Relaxed surfaces of BiInTe (Pnma)

Miller indices refer to the conventional cell with roughly a = 17.3 Å, b = 4.4 Å, c = 5.7 Å. A slab's termination, or an adsorbate's site, needn't be the most stable one. Unless it was free, the lattice is the bulk crystal's, which may come from another functional.

A (001) slab (8 Bi, 8 In and 8 Te atoms), relaxed in r2SCAN+rVV10 with the first 14 atoms held:
24
Lattice="4.4143 0 0 0 17.417 0 0 0 27.7091" pbc="T T F"
Bi 1.104 16.856 10.703
Bi 1.104 8.147 11.614
In 3.311 11.667 11.779
Te 1.104 3.028 12.39
Te 3.311 14.389 12.623
In 1.104 5.75 13.234
Bi 3.311 9.27 13.399
Bi 3.311 0.561 14.31
In 1.104 14.458 14.475
Te 3.311 5.68 15.086
Te 1.104 11.737 15.319
In 3.311 2.959 15.93
Bi 1.104 16.856 16.095
Bi 1.104 8.147 17.006
Te 3.311 14.625 7.325
Bi 3.311 0.143 8.68
In 1.104 14.387 9.078
Te 1.104 11.685 9.946
In 3.311 2.461 10.578
In 3.311 11.169 17.131
Te 1.104 2.977 17.763
In 1.104 5.678 18.631
Bi 3.311 8.852 19.029
Te 3.311 5.917 20.384

A (001) slab (8 Bi, 8 In and 8 Te atoms), relaxed in r2SCAN+rVV10 with the first 12 atoms held:
24
Lattice="4.4143 0 0 0 17.417 0 0 0 27.7091" pbc="T T F"
Te 3.311 14.625 6.075
Bi 3.311 0.143 7.43
In 1.104 14.387 7.828
Te 1.104 11.685 8.696
In 3.311 2.461 9.328
Bi 1.104 16.856 9.453
Bi 1.104 8.147 10.364
In 3.311 11.667 10.529
Te 1.104 3.028 11.14
Te 3.311 14.389 11.373
In 1.104 5.75 11.984
Bi 3.311 9.27 12.149
Bi 3.311 0.651 13.124
In 1.104 14.563 13.19
Te 3.311 5.644 13.856
Te 1.104 11.816 13.927
In 3.311 2.966 14.872
Bi 1.104 16.897 14.868
In 3.311 10.904 15.594
Bi 1.104 7.833 15.78
Te 1.104 2.913 16.698
In 1.104 5.583 17.647
Bi 3.311 8.773 17.686
Te 3.311 5.937 19.357

A (001) slab with H added as an adsorbate (16 Bi, 1 H, 16 In and 16 Te atoms, net moment 0.6 μB), relaxed in r2SCAN+rVV10 with the first 24 atoms held:
49
Lattice="8.8286 0 0 0 17.417 0 0 0 27.7091" pbc="T T F"
Te 3.311 14.625 6.075
Te 7.725 14.625 6.075
Bi 3.311 0.143 7.43
Bi 7.725 0.143 7.43
In 1.104 14.387 7.828
In 5.518 14.387 7.828
Te 1.104 11.685 8.696
Te 5.518 11.685 8.696
In 3.311 2.461 9.328
In 7.725 2.461 9.328
Bi 1.104 16.856 9.453
Bi 5.518 16.856 9.453
Bi 1.104 8.147 10.364
Bi 5.518 8.147 10.364
In 3.311 11.667 10.529
In 7.725 11.667 10.529
Te 1.104 3.028 11.14
Te 5.518 3.028 11.14
Te 3.311 14.389 11.373
Te 7.725 14.389 11.373
In 1.104 5.75 11.984
In 5.518 5.75 11.984
Bi 3.311 9.27 12.149
Bi 7.725 9.27 12.149
Bi 3.311 0.611 13.133
Bi 7.725 0.611 13.131
In 1.099 14.507 13.206
In 5.522 14.508 13.206
Te 3.311 5.627 13.839
Te 7.725 5.623 13.834
Te 1.167 11.77 13.896
Te 5.454 11.77 13.897
In 3.311 2.944 14.873
In 7.725 2.949 14.862
Bi 1.104 16.857 14.876
Bi 5.517 16.858 14.876
In 7.725 10.919 15.494
Bi 1.107 7.944 15.67
Bi 5.516 7.944 15.67
In 3.31 11.726 15.869
H 3.311 13.385 16.426
Te 1.096 2.98 16.674
Te 5.525 2.979 16.674
Bi 3.311 9.199 17.324
In 1.17 5.694 17.571
In 5.452 5.694 17.571
Bi 7.725 8.793 17.608
Te 7.725 6.01 19.228
Te 3.311 5.757 19.335

A (001) slab with H added as an adsorbate (16 Bi, 1 H, 16 In and 16 Te atoms), relaxed in r2SCAN+rVV10 with the first 24 atoms held:
49
Lattice="8.8286 0 0 0 17.417 0 0 0 27.7091" pbc="T T F"
Te 3.311 14.625 6.075
Te 7.725 14.625 6.075
Bi 3.311 0.143 7.43
Bi 7.725 0.143 7.43
In 1.104 14.387 7.828
In 5.518 14.387 7.828
Te 1.104 11.685 8.696
Te 5.518 11.685 8.696
In 3.311 2.461 9.328
In 7.725 2.461 9.328
Bi 1.104 16.856 9.453
Bi 5.518 16.856 9.453
Bi 1.104 8.147 10.364
Bi 5.518 8.147 10.364
In 3.311 11.667 10.529
In 7.725 11.667 10.529
Te 1.104 3.028 11.14
Te 5.518 3.028 11.14
Te 3.311 14.389 11.373
Te 7.725 14.389 11.373
In 1.104 5.75 11.984
In 5.518 5.75 11.984
Bi 3.311 9.27 12.149
Bi 7.725 9.27 12.149
Bi 3.309 0.718 13.114
Bi 7.724 0.692 13.121
In 1.102 14.635 13.178
In 5.519 14.634 13.178
Te 3.311 5.704 13.863
Te 7.725 5.653 13.854
Te 0.932 11.935 14.07
Te 5.691 11.934 14.071
In 3.309 3.033 14.856
In 7.724 2.993 14.875
In 3.311 10.706 14.936
Bi 1.11 16.952 14.862
Bi 5.509 16.952 14.86
Bi 1.049 7.9 15.79
Bi 5.574 7.9 15.79
In 7.727 11.188 15.943
Te 1.112 2.953 16.705
Te 5.507 2.953 16.704
Bi 3.311 9.205 17.366
In 1.002 5.639 17.59
In 5.615 5.639 17.591
Bi 7.726 8.839 17.755
Te 3.31 5.774 19.375
Te 7.723 5.826 19.425
H 3.308 4.121 19.58

A (001) slab with H added as an adsorbate (16 Bi, 1 H, 16 In and 16 Te atoms), relaxed in r2SCAN+rVV10 with the first 24 atoms held:
49
Lattice="8.8286 0 0 0 17.417 0 0 0 27.7091" pbc="T T F"
Te 3.311 14.625 6.075
Te 7.725 14.625 6.075
Bi 3.311 0.143 7.43
Bi 7.725 0.143 7.43
In 1.104 14.387 7.828
In 5.518 14.387 7.828
Te 1.104 11.685 8.696
Te 5.518 11.685 8.696
In 3.311 2.461 9.328
In 7.725 2.461 9.328
Bi 1.104 16.856 9.453
Bi 5.518 16.856 9.453
Bi 1.104 8.147 10.364
Bi 5.518 8.147 10.364
In 3.311 11.667 10.529
In 7.725 11.667 10.529
Te 1.104 3.028 11.14
Te 5.518 3.028 11.14
Te 3.311 14.389 11.373
Te 7.725 14.389 11.373
In 1.104 5.75 11.984
In 5.518 5.75 11.984
Bi 3.311 9.27 12.149
Bi 7.725 9.27 12.149
Bi 3.314 0.698 13.123
Bi 7.728 0.711 13.119
In 1.107 14.612 13.192
In 5.515 14.61 13.191
Te 3.311 5.696 13.863
Te 7.726 5.712 13.867
Te 1.241 11.899 14.056
Te 5.37 11.892 14.05
In 3.315 3.021 14.863
In 7.729 3.033 14.858
Bi 1.1 16.947 14.863
Bi 5.528 16.946 14.862
In 7.719 10.547 14.983
Bi 1.114 7.905 15.87
Bi 5.511 7.907 15.871
In 3.305 11.102 15.873
Te 1.105 2.958 16.692
Te 5.525 2.96 16.691
H 7.728 10.614 16.87
In 1.133 5.601 17.688
In 5.51 5.602 17.692
Bi 7.726 8.727 17.834
Bi 3.313 8.826 17.788
Te 3.32 5.889 19.423
Te 7.736 5.926 19.396

A (001) slab with H added as an adsorbate (16 Bi, 1 H, 16 In and 16 Te atoms, net moment 1 μB), relaxed in r2SCAN+rVV10 with the first 24 atoms held:
49
Lattice="8.8286 0 0 0 17.417 0 0 0 27.7091" pbc="T T F"
Te 3.311 14.625 6.075
Te 7.725 14.625 6.075
Bi 3.311 0.143 7.43
Bi 7.725 0.143 7.43
In 1.104 14.387 7.828
In 5.518 14.387 7.828
Te 1.104 11.685 8.696
Te 5.518 11.685 8.696
In 3.311 2.461 9.328
In 7.725 2.461 9.328
Bi 1.104 16.856 9.453
Bi 5.518 16.856 9.453
Bi 1.104 8.147 10.364
Bi 5.518 8.147 10.364
In 3.311 11.667 10.529
In 7.725 11.667 10.529
Te 1.104 3.028 11.14
Te 5.518 3.028 11.14
Te 3.311 14.389 11.373
Te 7.725 14.389 11.373
In 1.104 5.75 11.984
In 5.518 5.75 11.984
Bi 3.311 9.27 12.149
Bi 7.725 9.27 12.149
Bi 3.303 0.663 13.135
Bi 7.727 0.656 13.132
In 1.105 14.532 13.199
In 5.514 14.561 13.188
Te 7.728 5.649 13.853
Te 3.322 5.654 13.866
Te 5.529 11.818 13.93
Te 0.963 11.81 14.04
In 3.294 2.975 14.891
In 7.734 2.979 14.871
Bi 1.103 16.882 14.867
Bi 5.515 16.898 14.868
In 3.278 10.956 15.479
Bi 1.263 7.85 15.634
Bi 5.629 7.945 15.856
In 7.583 11.085 15.965
Te 5.522 2.939 16.702
Te 1.091 2.978 16.725
H 8.809 8.597 17.099
In 5.441 5.611 17.612
In 1.15 5.69 17.577
Bi 3.337 8.907 17.581
Bi 7.229 8.853 18.268
Te 7.715 6.032 19.3
Te 3.298 5.941 19.366

A (001) slab with H added as an adsorbate (16 Bi, 1 H, 16 In and 16 Te atoms, net moment 1 μB), relaxed in r2SCAN+rVV10 with the first 24 atoms held:
49
Lattice="8.8286 0 0 0 17.417 0 0 0 27.7091" pbc="T T F"
Te 3.311 14.625 6.075
Te 7.725 14.625 6.075
Bi 3.311 0.143 7.43
Bi 7.725 0.143 7.43
In 1.104 14.387 7.828
In 5.518 14.387 7.828
Te 1.104 11.685 8.696
Te 5.518 11.685 8.696
In 3.311 2.461 9.328
In 7.725 2.461 9.328
Bi 1.104 16.856 9.453
Bi 5.518 16.856 9.453
Bi 1.104 8.147 10.364
Bi 5.518 8.147 10.364
In 3.311 11.667 10.529
In 7.725 11.667 10.529
Te 1.104 3.028 11.14
Te 5.518 3.028 11.14
Te 3.311 14.389 11.373
Te 7.725 14.389 11.373
In 1.104 5.75 11.984
In 5.518 5.75 11.984
Bi 3.311 9.27 12.149
Bi 7.725 9.27 12.149
Bi 3.309 0.65 13.141
Bi 7.721 0.66 13.175
In 1.102 14.541 13.203
In 5.52 14.545 13.203
Te 3.31 5.646 13.844
Te 7.725 5.609 13.839
Te 1.186 11.807 13.991
Te 5.441 11.81 13.991
In 3.31 2.974 14.877
In 7.723 2.963 14.941
Bi 1.111 16.877 14.886
Bi 5.505 16.878 14.889
Bi 1.021 7.935 15.562
Bi 5.595 7.933 15.564
In 7.728 11.034 15.588
In 3.315 11.804 15.944
Te 1.132 3.028 16.737
Te 5.487 3.024 16.739
H 3.336 13.339 16.761
Bi 3.309 9.071 17.188
In 1.078 5.764 17.507
In 5.539 5.762 17.506
Bi 7.722 8.858 17.568
Te 3.31 6.379 19.168
Te 7.722 5.994 19.264

A (001) slab (16 Bi, 16 In and 16 Te atoms), relaxed in r2SCAN+rVV10 with the first 24 atoms held:
48
Lattice="8.8286 0 0 0 17.417 0 0 0 27.7091" pbc="T T F"
Te 3.311 14.625 6.075
Te 7.725 14.625 6.075
Bi 3.311 0.143 7.43
Bi 7.725 0.143 7.43
In 1.104 14.387 7.828
In 5.518 14.387 7.828
Te 1.104 11.685 8.696
Te 5.518 11.685 8.696
In 3.311 2.461 9.328
In 7.725 2.461 9.328
Bi 1.104 16.856 9.453
Bi 5.518 16.856 9.453
Bi 1.104 8.147 10.364
Bi 5.518 8.147 10.364
In 3.311 11.667 10.529
In 7.725 11.667 10.529
Te 1.104 3.028 11.14
Te 5.518 3.028 11.14
Te 3.311 14.389 11.373
Te 7.725 14.389 11.373
In 1.104 5.75 11.984
In 5.518 5.75 11.984
Bi 3.311 9.27 12.149
Bi 7.725 9.27 12.149
Bi 3.311 0.664 13.123
Bi 7.725 0.665 13.123
In 1.103 14.576 13.186
In 5.518 14.576 13.186
Te 3.311 5.653 13.86
Te 7.725 5.653 13.86
Te 1.106 11.83 13.929
Te 5.516 11.83 13.929
In 3.311 2.976 14.876
In 7.725 2.976 14.876
Bi 1.103 16.908 14.866
Bi 5.518 16.908 14.866
In 3.311 10.935 15.609
In 7.725 10.928 15.596
Bi 1.105 7.857 15.776
Bi 5.516 7.857 15.776
Te 1.103 2.933 16.701
Te 5.518 2.933 16.701
In 1.103 5.606 17.642
In 5.519 5.606 17.643
Bi 3.311 8.794 17.687
Bi 7.725 8.797 17.68
Te 3.311 5.957 19.351
Te 7.725 5.959 19.352

A (001) slab with C added as an adsorbate (16 Bi, 1 C, 16 In and 16 Te atoms), relaxed in RPBE with the first 40 atoms held:
49
Lattice="8.9401 0 0 0 17.6087 0 0 0 29.4185" pbc="T T F"
Te 1.118 11.446 6.169
Te 5.588 11.446 6.169
Bi 1.118 8.573 7.667
Bi 5.588 8.573 7.667
In 3.353 11.875 7.96
In 7.823 11.875 7.96
Te 3.353 14.556 9.094
Te 7.823 14.556 9.094
Bi 3.353 9.441 9.638
Bi 7.823 9.441 9.638
In 1.118 5.764 9.672
In 5.588 5.764 9.672
Bi 3.353 0.637 11.042
Bi 7.823 0.637 11.042
In 1.118 14.569 11.008
In 5.588 14.569 11.008
Te 3.353 5.712 11.579
Te 7.823 5.712 11.579
Te 1.118 11.897 12.219
Te 5.588 11.897 12.219
In 3.353 3.04 12.791
In 7.823 3.04 12.791
Bi 1.118 16.972 12.757
Bi 5.588 16.972 12.757
In 3.353 11.844 14.127
In 7.823 11.844 14.127
Bi 1.118 8.168 14.161
Bi 5.588 8.168 14.161
Te 1.118 3.093 14.699
Te 5.588 3.093 14.699
Te 3.353 14.516 15.339
Te 7.823 14.516 15.339
In 1.118 5.764 15.911
In 5.588 5.764 15.911
Bi 3.353 9.441 15.877
Bi 7.823 9.441 15.877
In 1.118 14.569 17.247
In 5.588 14.569 17.247
Bi 3.353 0.637 17.281
Bi 7.823 0.637 17.281
Te 3.349 5.701 17.846
Te 7.82 5.763 17.839
C 1.37 17.042 17.879
In 7.732 3.1 18.945
In 3.328 3.005 18.993
Bi 5.537 17.29 19.242
Bi 0.403 17.436 19.865
Te 1.045 2.641 20.787
Te 5.581 2.621 20.8

A (001) slab with C added as an adsorbate (16 Bi, 1 C, 16 In and 16 Te atoms), relaxed in RPBE with the first 40 atoms held:
49
Lattice="8.9401 0 0 0 17.6087 0 0 0 29.4185" pbc="T T F"
Te 1.118 11.446 6.169
Te 5.588 11.446 6.169
Bi 1.118 8.573 7.667
Bi 5.588 8.573 7.667
In 3.353 11.875 7.96
In 7.823 11.875 7.96
Te 3.353 14.556 9.094
Te 7.823 14.556 9.094
Bi 3.353 9.441 9.638
Bi 7.823 9.441 9.638
In 1.118 5.764 9.672
In 5.588 5.764 9.672
Bi 3.353 0.637 11.042
Bi 7.823 0.637 11.042
In 1.118 14.569 11.008
In 5.588 14.569 11.008
Te 3.353 5.712 11.579
Te 7.823 5.712 11.579
Te 1.118 11.897 12.219
Te 5.588 11.897 12.219
In 3.353 3.04 12.791
In 7.823 3.04 12.791
Bi 1.118 16.972 12.757
Bi 5.588 16.972 12.757
In 3.353 11.844 14.127
In 7.823 11.844 14.127
Bi 1.118 8.168 14.161
Bi 5.588 8.168 14.161
Te 1.118 3.093 14.699
Te 5.588 3.093 14.699
Te 3.353 14.516 15.339
Te 7.823 14.516 15.339
In 1.118 5.764 15.911
In 5.588 5.764 15.911
Bi 3.353 9.441 15.877
Bi 7.823 9.441 15.877
In 1.118 14.569 17.247
In 5.588 14.569 17.247
Bi 3.353 0.637 17.281
Bi 7.823 0.637 17.281
Te 7.783 5.723 17.833
Te 3.358 5.774 17.833
In 3.422 3.092 18.891
In 7.428 3.053 18.94
Bi 5.563 17.212 19.177
Bi 1.159 0.243 19.377
C 1.556 2.47 19.929
Te 5.389 2.519 20.865
Te 0.452 3.71 21.101

A (001) slab with C added as an adsorbate (16 Bi, 1 C, 16 In and 16 Te atoms), relaxed in RPBE with the first 40 atoms held:
49
Lattice="8.9401 0 0 0 17.6087 0 0 0 29.4185" pbc="T T F"
Te 1.118 11.446 6.169
Te 5.588 11.446 6.169
Bi 1.118 8.573 7.667
Bi 5.588 8.573 7.667
In 3.353 11.875 7.96
In 7.823 11.875 7.96
Te 3.353 14.556 9.094
Te 7.823 14.556 9.094
Bi 3.353 9.441 9.638
Bi 7.823 9.441 9.638
In 1.118 5.764 9.672
In 5.588 5.764 9.672
Bi 3.353 0.637 11.042
Bi 7.823 0.637 11.042
In 1.118 14.569 11.008
In 5.588 14.569 11.008
Te 3.353 5.712 11.579
Te 7.823 5.712 11.579
Te 1.118 11.897 12.219
Te 5.588 11.897 12.219
In 3.353 3.04 12.791
In 7.823 3.04 12.791
Bi 1.118 16.972 12.757
Bi 5.588 16.972 12.757
In 3.353 11.844 14.127
In 7.823 11.844 14.127
Bi 1.118 8.168 14.161
Bi 5.588 8.168 14.161
Te 1.118 3.093 14.699
Te 5.588 3.093 14.699
Te 3.353 14.516 15.339
Te 7.823 14.516 15.339
In 1.118 5.764 15.911
In 5.588 5.764 15.911
Bi 3.353 9.441 15.877
Bi 7.823 9.441 15.877
In 1.118 14.569 17.247
In 5.588 14.569 17.247
Bi 3.353 0.637 17.281
Bi 7.823 0.637 17.281
C 8.582 5.225 17.593
Te 3.399 5.773 17.83
Te 7.414 6.748 18.293
In 8.18 3.254 18.641
In 3.478 3.087 18.909
Bi 1.118 17.41 19.25
Bi 5.626 17.589 19.315
Te 5.873 2.92 20.491
Te 1.243 2.687 20.689

A (001) slab with C added as an adsorbate (16 Bi, 1 C, 16 In and 16 Te atoms), relaxed in RPBE with the first 40 atoms held:
49
Lattice="8.9401 0 0 0 17.6087 0 0 0 29.4185" pbc="T T F"
Te 1.118 11.446 6.169
Te 5.588 11.446 6.169
Bi 1.118 8.573 7.667
Bi 5.588 8.573 7.667
In 3.353 11.875 7.96
In 7.823 11.875 7.96
Te 3.353 14.556 9.094
Te 7.823 14.556 9.094
Bi 3.353 9.441 9.638
Bi 7.823 9.441 9.638
In 1.118 5.764 9.672
In 5.588 5.764 9.672
Bi 3.353 0.637 11.042
Bi 7.823 0.637 11.042
In 1.118 14.569 11.008
In 5.588 14.569 11.008
Te 3.353 5.712 11.579
Te 7.823 5.712 11.579
Te 1.118 11.897 12.219
Te 5.588 11.897 12.219
In 3.353 3.04 12.791
In 7.823 3.04 12.791
Bi 1.118 16.972 12.757
Bi 5.588 16.972 12.757
In 3.353 11.844 14.127
In 7.823 11.844 14.127
Bi 1.118 8.168 14.161
Bi 5.588 8.168 14.161
Te 1.118 3.093 14.699
Te 5.588 3.093 14.699
Te 3.353 14.516 15.339
Te 7.823 14.516 15.339
In 1.118 5.764 15.911
In 5.588 5.764 15.911
Bi 3.353 9.441 15.877
Bi 7.823 9.441 15.877
In 1.118 14.569 17.247
In 5.588 14.569 17.247
Bi 3.353 0.637 17.281
Bi 7.823 0.637 17.281
Te 7.823 5.597 17.822
Te 3.352 5.979 17.808
In 3.373 3.283 18.539
Bi 5.576 17.238 19.149
Bi 1.132 17.247 19.154
In 7.838 2.898 19.449
C 3.383 2.952 20.679
Te 1.559 2.099 21.295
Te 5.186 2.069 21.301

A (001) slab with C added as an adsorbate (16 Bi, 1 C, 16 In and 16 Te atoms), relaxed in RPBE with the first 40 atoms held:
49
Lattice="8.9401 0 0 0 17.6087 0 0 0 29.4185" pbc="T T F"
Te 1.118 11.446 6.169
Te 5.588 11.446 6.169
Bi 1.118 8.573 7.667
Bi 5.588 8.573 7.667
In 3.353 11.875 7.96
In 7.823 11.875 7.96
Te 3.353 14.556 9.094
Te 7.823 14.556 9.094
Bi 3.353 9.441 9.638
Bi 7.823 9.441 9.638
In 1.118 5.764 9.672
In 5.588 5.764 9.672
Bi 3.353 0.637 11.042
Bi 7.823 0.637 11.042
In 1.118 14.569 11.008
In 5.588 14.569 11.008
Te 3.353 5.712 11.579
Te 7.823 5.712 11.579
Te 1.118 11.897 12.219
Te 5.588 11.897 12.219
In 3.353 3.04 12.791
In 7.823 3.04 12.791
Bi 1.118 16.972 12.757
Bi 5.588 16.972 12.757
In 3.353 11.844 14.127
In 7.823 11.844 14.127
Bi 1.118 8.168 14.161
Bi 5.588 8.168 14.161
Te 1.118 3.093 14.699
Te 5.588 3.093 14.699
Te 3.353 14.516 15.339
Te 7.823 14.516 15.339
In 1.118 5.764 15.911
In 5.588 5.764 15.911
Bi 3.353 9.441 15.877
Bi 7.823 9.441 15.877
In 1.118 14.569 17.247
In 5.588 14.569 17.247
Bi 3.353 0.637 17.281
Bi 7.823 0.637 17.281
Te 7.78 5.581 17.801
Te 3.254 6.104 17.861
In 8.256 2.93 19.114
Bi 1.169 17.145 19.067
In 4.222 2.753 19.221
Bi 5.66 17.128 19.189
C 3.274 4.681 19.416
Te 1.63 4.027 20.58
Te 6.234 2.144 21.123
